Relaxed crystal structures

Zr5BN4 (I4/m), relaxed in r2SCAN:
{"group": "I4/m", "cell": {"a": 7.361, "c": 4.629}, "sites": [["Zr", "2a", 0, 0, 0], ["Zr", "8h", 0.1988, 0.4008, 0], ["B", "2b", 0, 0, 0.5], ["N", "8h", 0.1024, 0.6984, 0]]}

ZrN (Fm-3m), no spin, relaxed in r2SCAN:
{"group": "Fm-3m", "cell": {"a": 4.586}, "sites": [["Zr", "4a", 0, 0, 0], ["N", "4b", 0.5, 0.5, 0.5]]}

TiN (Fm-3m), no spin, relaxed in r2SCAN:
{"group": "Fm-3m", "cell": {"a": 4.232}, "sites": [["Ti", "4a", 0, 0, 0], ["N", "4b", 0.5, 0.5, 0.5]]}

Zr5BN4 (C2/m), relaxed in r2SCAN:
{"group": "C2/m", "cell": {"a": 10.892, "b": 3.28, "c": 8.06, "beta": 119.29}, "sites": [["B", "2a", 0, 0, 0], ["N", "4i", 0.1981, 0, 0.79], ["N", "4i", 0.4008, 0, 0.5966], ["Zr", "2c", 0, 0, 0.5], ["Zr", "4i", 0.1961, 0, 0.2992], ["Zr", "4i", 0.3963, 0, 0.0982]]}
